Relaxed structures from a DFT study of the Si vacancy at the C core of the basal 30° Shockley partial in SiC (P63mc)

They can include metastable forms and reference structures, such as a clean host or a free molecule. Learned potentials proposed many of the starting structures, and made any amorphous part.

The defect in the dipole's cell (C448Si447, charge -3, net moment 1 μB), relaxed in r2SCAN:
895
Lattice="19.1785 -20.1684 -0.681 18.2296 20.1684 0.7312 0 0 12.3107" pbc="T T T"
Si 11.695 0.056 0.046
Si 20.82 -2.201 0.132
C 15.386 -0.341 0.077
C 17.264 -17.957 0.191
Si 20.831 -17.332 0.194
C 20.88 -15.439 0.25
C 20.902 -5.355 0.242
Si 19.109 -4.731 0.227
C 19.058 -2.837 0.156
C 24.435 -2.802 0.185
Si 15.486 -2.225 0.185
Si 26.211 -2.139 0.197
C 15.549 -15.434 0.288
Si 19.11 -14.811 0.262
C 19.139 -12.913 0.296
C 24.497 -12.931 0.317
Si 15.586 -12.288 0.329
Si 20.925 -12.293 0.295
C 15.593 -10.402 0.325
C 20.933 -10.398 0.304
Si 17.37 -9.773 0.303
Si 22.716 -9.768 0.325
C 17.364 -7.88 0.283
C 22.709 -7.863 0.318
Si 15.583 -7.259 0.297
Si 20.922 -7.247 0.284
C 15.566 -5.377 0.268
Si 13.783 -4.748 0.305
Si 24.477 -4.7 0.279
C 13.741 -2.864 0.262
C 13.806 -12.902 0.369
C 10.258 -10.383 0.429
C 26.287 -10.412 0.385
Si 12.038 -9.764 0.376
C 12.036 -7.883 0.355
Si 10.26 -7.257 0.414
Si 26.287 -7.219 0.392
C 10.267 -5.385 0.418
C 26.283 -5.305 0.359
Si 10.346 -2.134 0.381
Si 28.07 -9.783 0.452
C 28.068 -7.865 0.477
Si 8.519 -4.714 0.501
Si 29.897 -4.705 0.543
C 31.674 -5.359 0.597
C 8.569 -2.815 0.56
C 29.94 -2.807 0.603
C 3.23 -2.838 0.67
Si 5.015 -2.193 0.657
Si 31.754 -2.194 0.69
C 5.076 -0.313 0.756
C 31.877 -0.301 0.837
Si 3.334 0.321 0.777
Si 35.419 0.323 0.838
C 8.022 0.533 0.816
Si 30.143 0.346 0.911
C 3.417 2.21 0.871
Si 7.025 2.675 0.93
C 8.76 1.96 0.997
C 30.199 2.242 1.026
Si 33.737 2.845 0.962
C 7.071 4.655 1.001
Si 5.304 5.322 0.966
Si 7.109 7.842 1.042
Si 28.481 2.974 1.143
Si 10.676 5.249 1.12
Si 32.017 5.373 1.072
C 10.685 7.183 1.125
C 12.478 4.629 1.247
C 28.488 4.83 1.165
Si 26.71 5.425 1.243
C 26.709 7.304 1.235
Si 12.463 7.828 1.205
Si 28.49 7.912 1.175
C 12.462 9.736 1.216
Si 24.931 10.417 1.229
C 24.936 12.299 1.224
Si 12.472 12.913 1.248
C 24.998 2.254 1.317
Si 12.482 2.705 1.338
C 23.181 4.756 1.324
Si 16.069 5.335 1.325
Si 21.404 5.375 1.344
C 16.051 7.235 1.283
C 21.386 7.268 1.311
Si 17.825 7.87 1.305
Si 23.156 7.905 1.287
C 17.818 9.761 1.293
C 23.153 9.785 1.268
Si 14.245 10.376 1.262
Si 19.597 10.401 1.294
C 14.253 12.28 1.282
C 19.605 12.293 1.301
Si 17.829 12.914 1.31
Si 23.167 12.931 1.271
C 17.854 14.802 1.341
C 23.187 14.813 1.303
Si 16.083 15.436 1.34
Si 21.421 15.444 1.34
Si 25.076 0.353 1.437
C 14.328 2.169 1.417
C 19.706 2.214 1.427
Si 17.913 2.83 1.425
Si 23.224 2.867 1.373
C 17.863 4.721 1.358
C 16.132 17.33 1.401
Si 17.925 17.966 1.419
C 23.346 -0.297 1.526
Si 19.806 0.318 1.532
C 17.998 19.859 1.497
C 18.06 -0.326 1.568
Si 14.435 0.28 1.587
C 19.923 -17.957 1.719
Si 18.162 -17.329 1.738
C 16.4 -2.851 1.725
C 21.735 -2.824 1.693
Si 18.152 -2.213 1.681
Si 23.504 -2.182 1.689
C 12.672 -0.381 1.694
C 18.211 -15.438 1.795
Si 16.444 -14.808 1.826
Si 21.787 -14.817 1.799
C 21.815 -12.914 1.832
Si 18.252 -12.292 1.839
C 18.261 -10.402 1.841
Si 20.04 -9.77 1.839
C 14.698 -7.882 1.846
C 20.034 -7.873 1.824
Si 18.25 -7.255 1.815
C 18.231 -5.367 1.778
C 23.586 -5.337 1.819
Si 16.444 -4.742 1.789
Si 21.786 -4.72 1.774
C 27.208 -2.725 1.817
Si 12.851 -2.248 1.821
C 16.471 -12.913 1.86
Si 12.925 -12.272 1.917
Si 23.605 -12.302 1.852
C 12.928 -10.394 1.907
C 23.61 -10.399 1.87
Si 14.704 -9.77 1.868
Si 25.395 -9.77 1.914
C 25.39 -7.853 1.92
Si 12.917 -7.26 1.882
Si 23.601 -7.235 1.861
C 12.905 -5.38 1.865
Si 11.126 -4.738 1.944
Si 27.193 -4.66 1.904
Si 9.367 -9.759 1.974
C 9.367 -7.883 1.958
Si 7.599 -7.244 2.018
Si 28.967 -7.234 2.033
C 7.614 -5.365 2.038
C 11.1 -2.838 1.97
C 28.977 -5.325 2.051
Si 5.855 -4.715 2.107
Si 7.693 -2.169 2.104
Si 29.053 -2.161 2.144
Si 32.582 -4.728 2.16
C 5.899 -2.827 2.167
C 32.631 -2.831 2.228
Si 2.355 -2.2 2.218
C 7.798 -0.271 2.156
Si 34.432 -2.201 2.267
C 2.418 -0.309 2.295
Si 0.667 0.322 2.316
Si 6.014 0.321 2.279
Si 27.636 0.552 2.348
C 34.516 -0.308 2.365
Si 32.76 0.33 2.402
Si 4.333 2.825 2.434
C 29.272 -0.295 2.455
C 6.09 2.191 2.47
C 32.84 2.218 2.496
C 4.381 4.718 2.491
Si 7.984 5.278 2.549
Si 9.754 2.664 2.595
Si 31.091 2.861 2.567
C 9.771 4.608 2.62
C 31.123 4.752 2.617
C 8.004 7.206 2.586
C 27.617 2.37 2.707
Si 29.37 5.42 2.697
C 29.377 7.299 2.707
Si 9.787 7.824 2.652
C 9.787 9.74 2.679
Si 11.567 10.376 2.745
Si 25.852 2.921 2.827
C 25.825 4.795 2.8
Si 13.379 5.292 2.788
Si 24.054 5.401 2.847
C 13.37 7.205 2.755
C 24.044 7.288 2.823
Si 15.147 7.849 2.809
Si 20.494 7.887 2.847
Si 25.819 7.913 2.78
C 15.142 9.747 2.806
C 20.488 9.773 2.831
C 25.818 9.788 2.76
Si 16.923 10.388 2.83
Si 22.265 10.413 2.811
C 11.57 12.289 2.772
C 16.932 12.286 2.843
C 22.273 12.301 2.811
Si 15.153 12.909 2.831
Si 20.5 12.922 2.84
C 11.604 2.102 2.903
C 22.357 2.231 2.931
Si 15.227 2.806 2.942
C 15.186 4.699 2.863
C 20.527 4.737 2.894
Si 18.742 5.357 2.889
C 18.722 7.253 2.85
C 15.179 14.801 2.863
C 20.522 14.805 2.872
Si 18.754 15.439 2.889
C 18.797 17.33 2.947
C 26.055 -0.248 2.992
Si 22.448 0.336 3.045
C 17.037 2.2 2.972
Si 20.576 2.847 2.951
C 15.411 -0.343 3.122
C 20.704 -0.313 3.089
Si 17.15 0.305 3.083
C 19.058 -2.837 3.234
Si 20.819 -2.2 3.211
C 17.263 -17.957 3.268
Si 20.828 -17.333 3.272
C 20.881 -15.44 3.328
Si 19.11 -14.812 3.339
C 15.574 -5.383 3.344
C 20.902 -5.356 3.32
Si 19.11 -4.731 3.305
C 13.768 -2.882 3.337
C 24.451 -2.789 3.262
Si 15.504 -2.228 3.256
Si 26.239 -2.119 3.281
Si 11.79 0.231 3.289
C 15.549 -15.434 3.364
C 13.806 -12.902 3.446
C 19.139 -12.913 3.373
C 24.497 -12.926 3.395
Si 15.586 -12.29 3.405
Si 20.925 -12.293 3.372
C 15.594 -10.404 3.401
C 20.933 -10.399 3.382
Si 17.371 -9.774 3.38
Si 22.716 -9.768 3.402
C 12.035 -7.889 3.432
C 17.367 -7.882 3.36
C 22.708 -7.865 3.396
Si 15.587 -7.264 3.375
Si 20.922 -7.247 3.362
C 26.285 -5.304 3.435
Si 13.793 -4.764 3.383
Si 24.483 -4.693 3.356
C 10.257 -10.384 3.505
C 26.288 -10.411 3.463
Si 12.038 -9.769 3.452
Si 28.071 -9.782 3.528
Si 10.255 -7.272 3.484
Si 26.288 -7.219 3.469
C 10.251 -5.405 3.489
C 28.069 -7.865 3.554
Si 8.482 -4.755 3.582
Si 29.895 -4.706 3.626
C 8.476 -2.881 3.643
Si 10.239 -2.303 3.6
C 31.673 -5.359 3.675
C 3.224 -2.839 3.74
C 29.936 -2.809 3.693
Si 5.008 -2.198 3.724
Si 31.749 -2.19 3.775
C 5.061 -0.316 3.809
Si 3.321 0.316 3.844
Si 8.587 0.273 3.83
C 31.858 -0.297 3.934
Si 35.42 0.323 3.915
Si 30.103 0.354 4.006
C 3.412 2.206 3.951
Si 7.02 2.799 4.023
Si 33.737 2.846 4.038
Si 5.295 5.335 4.043
C 8.803 2.139 4.095
C 30.201 2.24 4.11
C 7.075 4.693 4.08
Si 32.018 5.374 4.15
Si 7.111 7.846 4.118
C 10.217 -0.5 4.163
Si 28.475 2.93 4.231
C 28.483 4.806 4.246
Si 10.683 5.263 4.19
C 10.686 7.19 4.199
C 12.496 4.669 4.325
Si 26.712 5.419 4.321
C 26.709 7.3 4.312
Si 12.467 7.83 4.279
Si 28.488 7.912 4.253
C 12.464 9.738 4.292
C 23.153 9.785 4.344
Si 14.246 10.378 4.339
Si 24.931 10.416 4.305
C 24.936 12.3 4.297
Si 12.473 12.913 4.326
Si 23.166 12.927 4.345
C 24.997 2.263 4.391
Si 12.529 2.772 4.418
Si 23.224 2.868 4.448
C 17.862 4.721 4.435
C 23.18 4.757 4.401
Si 16.069 5.337 4.402
Si 21.403 5.375 4.421
C 16.05 7.236 4.36
C 21.385 7.268 4.389
Si 17.825 7.871 4.382
Si 23.155 7.904 4.363
C 17.818 9.761 4.371
Si 19.597 10.401 4.371
C 14.254 12.281 4.36
C 19.606 12.293 4.379
Si 17.83 12.914 4.387
C 17.855 14.802 4.419
C 23.183 14.807 4.373
Si 16.084 15.435 4.417
Si 21.418 15.442 4.414
Si 25.114 0.37 4.499
C 14.361 2.18 4.492
C 19.706 2.215 4.505
Si 17.914 2.831 4.502
C 16.132 17.33 4.477
Si 17.924 17.966 4.496
C 18.055 -0.323 4.647
C 23.364 -0.289 4.587
Si 19.803 0.319 4.61
C 17.997 19.859 4.574
C 12.857 -0.381 4.736
Si 14.542 0.286 4.652
C 19.922 -17.958 4.798
Si 18.16 -17.33 4.816
C 16.403 -2.85 4.804
C 21.739 -2.821 4.769
Si 18.154 -2.212 4.76
Si 23.509 -2.175 4.762
C 18.21 -15.439 4.873
Si 16.443 -14.808 4.905
Si 21.786 -14.816 4.877
C 16.47 -12.913 4.938
C 21.816 -12.914 4.91
Si 18.252 -12.293 4.917
Si 23.606 -12.301 4.931
C 18.261 -10.402 4.919
C 23.61 -10.399 4.949
Si 14.709 -9.778 4.946
Si 20.04 -9.771 4.917
C 14.709 -7.896 4.923
C 20.034 -7.874 4.902
Si 18.251 -7.256 4.894
Si 23.601 -7.235 4.937
C 12.934 -5.424 4.941
C 18.232 -5.368 4.856
C 23.587 -5.337 4.894
Si 16.446 -4.742 4.867
Si 21.788 -4.719 4.851
C 27.199 -2.735 4.898
Si 12.883 -2.27 4.876
Si 12.926 -12.274 4.995
C 12.929 -10.396 4.985
Si 25.396 -9.769 4.992
C 9.367 -7.886 5.038
C 25.391 -7.853 4.998
Si 12.932 -7.286 4.96
Si 11.158 -4.832 5.015
Si 27.191 -4.663 4.982
C 11.176 -3.007 5.016
Si 9.367 -9.762 5.053
Si 7.595 -7.257 5.101
Si 28.967 -7.236 5.112
C 7.598 -5.387 5.126
C 28.975 -5.329 5.129
Si 5.836 -4.738 5.188
Si 32.584 -4.73 5.237
Si 7.61 -2.232 5.209
Si 29.024 -2.15 5.223
C 5.847 -2.859 5.25
C 32.637 -2.834 5.304
Si 2.356 -2.201 5.296
Si 34.435 -2.202 5.344
C 7.616 -0.35 5.306
C 2.418 -0.31 5.375
C 34.525 -0.309 5.441
Si 0.665 0.321 5.396
Si 5.923 0.304 5.377
C 29.159 -0.265 5.517
Si 32.773 0.331 5.471
C 6.093 2.189 5.531
Si 4.327 2.828 5.51
C 32.844 2.22 5.573
Si 31.095 2.864 5.642
C 4.382 4.721 5.568
Si 7.998 5.296 5.637
Si 9.79 2.719 5.688
C 9.792 4.639 5.707
C 31.124 4.753 5.694
C 8.007 7.214 5.665
Si 9.791 7.83 5.73
C 27.588 2.374 5.78
Si 29.372 5.421 5.766
C 13.372 7.218 5.837
C 29.377 7.3 5.781
C 9.788 9.743 5.757
C 25.816 9.788 5.837
Si 11.569 10.377 5.823
C 11.571 12.289 5.85
C 10.248 -0.518 5.917
Si 25.837 2.932 5.901
C 15.188 4.705 5.945
C 25.82 4.802 5.88
Si 13.386 5.311 5.875
Si 24.05 5.405 5.925
C 18.72 7.253 5.929
C 24.042 7.29 5.901
Si 15.149 7.854 5.888
Si 20.493 7.886 5.925
Si 25.818 7.912 5.856
C 15.144 9.75 5.884
C 20.488 9.773 5.909
Si 16.925 10.389 5.907
Si 22.266 10.412 5.888
C 16.934 12.286 5.921
C 22.274 12.3 5.889
Si 15.154 12.909 5.909
Si 20.5 12.922 5.918
C 15.18 14.801 5.941
C 20.522 14.805 5.95
C 25.948 -0.286 6.047
C 11.642 2.143 5.951
C 22.36 2.231 6.009
Si 15.237 2.813 6.026
Si 20.577 2.847 6.03
C 20.526 4.736 5.972
Si 18.741 5.357 5.968
Si 18.754 15.438 5.967
C 18.797 17.33 6.025
Si 22.459 0.336 6.115
Si 27.59 0.555 6.144
C 17.043 2.203 6.054
C 15.425 -0.337 6.223
C 20.711 -0.311 6.166
Si 11.881 0.252 6.191
Si 17.159 0.307 6.177
C 17.263 -17.958 6.346
Si 20.828 -17.332 6.35
C 19.061 -2.835 6.312
C 24.434 -2.802 6.341
Si 15.506 -2.224 6.338
Si 20.822 -2.2 6.288
C 15.549 -15.434 6.443
C 20.88 -15.44 6.405
Si 19.11 -14.811 6.417
C 17.367 -7.882 6.439
Si 20.922 -7.247 6.439
C 15.574 -5.382 6.423
C 20.903 -5.355 6.397
Si 19.111 -4.731 6.383
Si 24.477 -4.699 6.434
C 13.768 -2.877 6.414
Si 26.211 -2.139 6.353
C 13.805 -12.903 6.525
C 19.14 -12.913 6.451
C 24.5 -12.929 6.472
Si 15.586 -12.291 6.485
Si 20.925 -12.293 6.451
C 15.594 -10.406 6.481
C 20.933 -10.399 6.459
C 26.288 -10.41 6.541
Si 12.038 -9.772 6.532
Si 17.371 -9.775 6.459
Si 22.716 -9.767 6.48
C 12.036 -7.895 6.51
C 22.709 -7.863 6.473
Si 15.588 -7.264 6.453
Si 26.288 -7.219 6.548
C 26.283 -5.305 6.514
Si 13.793 -4.763 6.46
Si 10.265 -2.318 6.5
C 10.257 -10.386 6.585
Si 28.072 -9.782 6.608
C 28.069 -7.865 6.633
Si 10.255 -7.28 6.57
C 10.254 -5.418 6.571
Si 8.487 -4.764 6.658
Si 29.897 -4.705 6.699
C 8.492 -2.89 6.705
C 31.674 -5.359 6.753
C 3.218 -2.841 6.825
C 29.94 -2.807 6.758
Si 4.998 -2.208 6.814
Si 31.754 -2.194 6.845
Si 8.667 0.231 6.809
C 5.048 -0.32 6.907
Si 3.313 0.317 6.934
C 31.878 -0.301 6.993
Si 35.419 0.323 6.995
C 3.412 2.207 7.028
Si 30.143 0.346 7.067
Si 7.044 2.775 7.096
Si 33.736 2.845 7.117
Si 5.301 5.33 7.122
C 8.842 2.107 7.153
C 30.199 2.242 7.182
C 7.086 4.68 7.153
Si 32.017 5.373 7.228
Si 7.112 7.849 7.198
Si 28.481 2.974 7.299
C 28.488 4.83 7.321
Si 10.692 5.278 7.281
C 10.688 7.199 7.281
Si 28.488 7.909 7.331
C 12.498 4.678 7.408
Si 26.71 5.424 7.399
C 16.049 7.237 7.44
C 26.707 7.303 7.39
Si 12.468 7.834 7.363
Si 23.154 7.904 7.442
C 12.465 9.74 7.372
C 17.819 9.762 7.449
C 23.152 9.784 7.424
Si 14.247 10.379 7.418
Si 19.598 10.401 7.45
Si 24.93 10.413 7.386
C 14.254 12.282 7.438
C 24.935 12.294 7.381
Si 12.473 12.913 7.404
Si 23.164 12.922 7.428
C 24.997 2.254 7.473
Si 12.528 2.78 7.499
Si 23.223 2.867 7.529
C 17.861 4.722 7.516
C 23.18 4.756 7.48
Si 16.067 5.338 7.485
Si 21.402 5.374 7.5
C 21.384 7.267 7.467
Si 17.824 7.871 7.461
C 19.607 12.294 7.458
Si 17.83 12.914 7.466
C 17.856 14.803 7.498
C 23.179 14.799 7.46
Si 16.084 15.436 7.496
Si 21.416 15.439 7.496
Si 25.076 0.354 7.593
C 14.353 2.183 7.569
C 19.706 2.215 7.585
Si 17.913 2.832 7.584
C 16.133 17.33 7.557
Si 17.926 17.966 7.576
C 18.061 -0.323 7.731
C 23.345 -0.297 7.683
Si 14.482 0.288 7.729
Si 19.806 0.32 7.692
C 17.999 19.858 7.657
Si 18.155 -2.211 7.839
Si 23.504 -2.182 7.845
C 12.744 -0.36 7.787
C 19.922 -17.958 7.874
Si 18.161 -17.33 7.894
C 18.211 -15.439 7.95
C 18.232 -5.367 7.934
Si 16.446 -4.741 7.945
Si 21.786 -4.72 7.931
C 16.405 -2.85 7.882
C 21.735 -2.824 7.85
Si 12.849 -2.242 7.936
Si 16.444 -14.809 7.982
Si 21.788 -14.818 7.954
C 16.471 -12.913 8.016
C 21.816 -12.915 7.988
Si 18.252 -12.293 7.995
Si 23.607 -12.301 8.01
C 18.261 -10.402 7.997
C 23.61 -10.399 8.026
Si 14.706 -9.774 8.023
Si 20.04 -9.77 7.995
C 14.702 -7.887 8.001
C 20.034 -7.873 7.98
Si 12.921 -7.27 8.036
Si 18.251 -7.255 7.971
Si 23.601 -7.235 8.017
C 12.913 -5.398 8.014
C 23.586 -5.337 7.975
C 27.208 -2.725 7.972
Si 12.925 -12.273 8.074
C 12.928 -10.396 8.064
Si 9.367 -9.762 8.134
Si 25.395 -9.769 8.071
C 9.367 -7.887 8.121
C 25.39 -7.854 8.076
Si 11.136 -4.767 8.084
Si 27.193 -4.66 8.06
C 11.116 -2.892 8.063
Si 7.596 -7.254 8.182
Si 28.967 -7.234 8.19
C 7.605 -5.382 8.209
C 28.977 -5.326 8.206
Si 5.845 -4.732 8.266
Si 32.583 -4.728 8.316
C 5.87 -2.851 8.326
Si 7.652 -2.224 8.293
Si 29.053 -2.161 8.299
C 32.632 -2.831 8.383
Si 2.36 -2.201 8.381
Si 34.433 -2.202 8.423
C 7.724 -0.348 8.393
Si 5.988 0.297 8.448
C 2.426 -0.31 8.463
C 34.516 -0.308 8.522
Si 0.671 0.321 8.478
Si 27.636 0.552 8.503
C 29.272 -0.295 8.611
Si 32.76 0.33 8.558
C 6.105 2.184 8.596
Si 4.335 2.822 8.586
C 4.385 4.717 8.643
C 32.84 2.218 8.652
Si 31.091 2.861 8.723
Si 7.999 5.293 8.719
C 8.006 7.213 8.741
Si 9.785 2.698 8.774
C 9.788 4.63 8.782
C 31.122 4.751 8.773
Si 9.79 7.827 8.814
C 9.788 9.741 8.838
C 27.617 2.37 8.862
Si 29.37 5.42 8.853
C 13.369 7.211 8.921
C 29.376 7.299 8.863
Si 25.819 7.913 8.936
C 25.817 9.787 8.917
Si 11.568 10.377 8.902
C 11.57 12.289 8.928
C 11.63 2.143 9.023
Si 25.851 2.921 8.982
C 15.183 4.701 9.027
C 25.825 4.795 8.956
Si 13.378 5.3 8.964
Si 18.741 5.357 9.047
Si 24.054 5.401 9.002
C 18.721 7.253 9.007
C 24.043 7.287 8.979
Si 15.147 7.851 8.969
Si 20.493 7.887 9.003
C 15.142 9.748 8.963
C 20.488 9.773 8.987
Si 16.924 10.388 8.986
Si 22.266 10.412 8.968
C 16.933 12.286 8.999
C 22.274 12.3 8.972
Si 15.153 12.909 8.987
Si 20.501 12.922 8.998
C 15.179 14.801 9.019
C 20.523 14.806 9.032
Si 18.756 15.438 9.047
C 26.055 -0.248 9.147
C 17.034 2.201 9.133
C 22.356 2.231 9.087
Si 15.225 2.808 9.109
Si 20.575 2.847 9.109
C 20.526 4.737 9.051
C 18.8 17.33 9.106
C 20.702 -0.312 9.249
Si 17.14 0.305 9.249
Si 22.447 0.336 9.203
C 15.396 -0.338 9.291
Si 11.8 0.249 9.309
C 17.264 -17.957 9.423
Si 20.831 -17.335 9.425
C 19.056 -2.836 9.393
C 24.451 -2.789 9.418
Si 15.494 -2.224 9.407
Si 20.818 -2.2 9.368
Si 26.239 -2.119 9.436
C 15.549 -15.434 9.52
C 20.882 -15.441 9.482
Si 19.111 -14.813 9.494
C 19.14 -12.913 9.529
C 24.497 -12.927 9.55
Si 20.925 -12.293 9.528
C 20.932 -10.398 9.537
Si 17.371 -9.773 9.536
C 17.366 -7.881 9.516
Si 15.585 -7.261 9.53
Si 20.921 -7.247 9.518
C 15.57 -5.38 9.498
C 20.901 -5.355 9.476
Si 13.788 -4.757 9.531
Si 19.108 -4.731 9.462
Si 24.483 -4.693 9.511
C 13.757 -2.877 9.469
C 13.807 -12.902 9.603
Si 15.586 -12.289 9.562
C 15.593 -10.403 9.558
C 26.288 -10.413 9.619
Si 12.037 -9.766 9.61
Si 22.716 -9.768 9.558
C 12.035 -7.886 9.588
C 22.708 -7.865 9.551
Si 10.258 -7.26 9.644
Si 26.288 -7.219 9.625
C 10.258 -5.391 9.646
C 26.285 -5.305 9.59
Si 10.247 -2.246 9.638
C 10.231 -0.466 9.608
C 10.257 -10.382 9.664
Si 28.071 -9.783 9.686
C 28.069 -7.865 9.71
Si 8.489 -4.74 9.744
C 31.673 -5.359 9.831
Si 29.895 -4.706 9.781
C 8.49 -2.872 9.809
C 29.936 -2.809 9.848
C 3.235 -2.836 9.905
Si 5.026 -2.196 9.895
Si 31.749 -2.19 9.93
C 5.11 -0.315 9.994
Si 3.351 0.315 10.013
Si 8.676 0.266 10.024
C 31.857 -0.297 10.09
Si 35.422 0.323 10.072
C 3.415 2.205 10.101
Si 30.102 0.353 10.161
C 8.809 2.14 10.239
Si 7.026 2.795 10.17
Si 33.737 2.845 10.194
C 7.077 4.692 10.229
Si 5.297 5.333 10.201
C 30.201 2.24 10.266
Si 32.018 5.374 10.305
Si 7.111 7.843 10.278
Si 28.475 2.93 10.386
C 28.483 4.806 10.402
Si 10.676 5.248 10.37
C 10.683 7.181 10.364
Si 12.463 7.826 10.444
Si 28.488 7.913 10.41
C 24.997 2.263 10.547
C 12.484 4.646 10.5
Si 26.713 5.419 10.477
C 16.05 7.235 10.519
C 21.385 7.268 10.544
C 26.709 7.3 10.468
Si 17.824 7.87 10.539
Si 23.155 7.905 10.519
C 12.462 9.736 10.451
C 17.818 9.761 10.527
C 23.153 9.785 10.502
Si 14.245 10.376 10.495
Si 19.597 10.401 10.528
Si 24.931 10.417 10.465
C 14.253 12.28 10.515
C 19.606 12.293 10.536
C 24.937 12.3 10.462
Si 12.472 12.913 10.482
Si 17.83 12.914 10.543
Si 23.167 12.929 10.508
C 23.188 14.809 10.542
Si 12.498 2.729 10.586
Si 23.224 2.868 10.603
C 17.861 4.72 10.593
C 23.181 4.757 10.557
Si 16.067 5.335 10.563
Si 21.403 5.375 10.577
C 17.855 14.802 10.576
Si 16.084 15.436 10.573
Si 21.423 15.444 10.576
C 16.133 17.33 10.634
C 23.365 -0.289 10.743
Si 25.114 0.37 10.654
C 14.34 2.172 10.655
C 19.703 2.214 10.663
Si 17.909 2.829 10.662
Si 17.926 17.966 10.654
C 18 19.859 10.733
C 18.044 -0.324 10.81
Si 14.483 0.278 10.824
Si 19.796 0.318 10.77
C 21.739 -2.822 10.925
Si 18.144 -2.212 10.917
Si 23.509 -2.175 10.917
C 12.781 -0.389 10.872
C 19.926 -17.958 10.952
Si 18.163 -17.331 10.971
C 18.211 -15.439 11.028
Si 21.786 -14.814 11.033
Si 18.248 -7.254 11.049
C 18.228 -5.366 11.012
C 23.587 -5.338 11.049
Si 16.439 -4.739 11.023
Si 21.788 -4.719 11.007
C 16.389 -2.847 10.961
Si 12.867 -2.255 11.002
Si 16.444 -14.808 11.06
C 16.47 -12.912 11.094
C 21.814 -12.913 11.065
Si 18.252 -12.292 11.072
Si 23.606 -12.303 11.089
C 12.928 -10.392 11.141
C 18.26 -10.402 11.074
C 23.61 -10.399 11.104
Si 14.706 -9.772 11.101
Si 20.04 -9.77 11.073
Si 25.395 -9.77 11.148
C 14.702 -7.886 11.078
C 20.032 -7.873 11.058
Si 12.924 -7.265 11.114
Si 23.601 -7.235 11.093
C 12.919 -5.394 11.094
Si 27.191 -4.663 11.138
C 27.199 -2.735 11.053
Si 12.926 -12.271 11.151
Si 9.369 -9.755 11.21
C 9.371 -7.875 11.197
C 25.39 -7.853 11.153
Si 11.143 -4.763 11.17
C 11.142 -2.913 11.153
Si 7.6 -7.242 11.262
Si 28.966 -7.236 11.267
C 7.615 -5.367 11.293
C 28.975 -5.329 11.285
Si 5.858 -4.714 11.348
Si 32.584 -4.73 11.392
C 5.896 -2.826 11.418
Si 7.68 -2.153 11.406
Si 29.024 -2.15 11.378
C 32.636 -2.834 11.459
Si 2.363 -2.2 11.456
Si 34.434 -2.202 11.499
C 2.433 -0.309 11.533
C 34.524 -0.309 11.596
Si 0.675 0.321 11.551
Si 6.026 0.341 11.589
Si 32.772 0.332 11.626
C 29.159 -0.265 11.672
C 7.786 -0.246 11.664
C 6.074 2.217 11.655
C 32.844 2.22 11.728
Si 4.326 2.835 11.655
C 4.377 4.726 11.722
Si 31.095 2.864 11.797
C 31.124 4.753 11.849
Si 7.985 5.273 11.808
C 8.004 7.203 11.822
C 27.589 2.374 11.935
Si 9.736 2.635 11.869
C 9.769 4.59 11.88
Si 29.372 5.422 11.921
C 29.377 7.3 11.937
Si 9.786 7.822 11.89
C 9.786 9.739 11.914
C 25.82 4.802 12.035
Si 13.375 5.29 12.037
C 13.369 7.205 11.997
Si 15.146 7.849 12.045
Si 25.82 7.914 12.012
C 15.141 9.746 12.04
C 25.819 9.79 11.994
Si 11.567 10.376 11.979
Si 22.266 10.413 12.045
C 11.57 12.288 12.005
C 22.273 12.301 12.048
C 11.556 2.024 12.109
Si 25.837 2.932 12.057
C 15.182 4.697 12.104
C 20.527 4.736 12.127
Si 18.743 5.357 12.123
Si 24.051 5.405 12.08
C 18.722 7.253 12.084
C 24.043 7.29 12.056
Si 20.494 7.887 12.081
C 20.488 9.773 12.065
Si 16.923 10.387 12.063
C 16.932 12.285 12.076
Si 15.153 12.908 12.064
Si 20.5 12.923 12.075
C 15.18 14.8 12.096
C 20.524 14.807 12.107
Si 18.756 15.439 12.124
C 25.949 -0.287 12.202
C 17.03 2.2 12.212
C 22.36 2.231 12.164
Si 15.22 2.803 12.185
Si 20.577 2.847 12.185
C 18.801 17.332 12.182
C 20.711 -0.313 12.32
Si 17.133 0.305 12.336
Si 22.459 0.336 12.269
Si 27.59 0.555 12.299
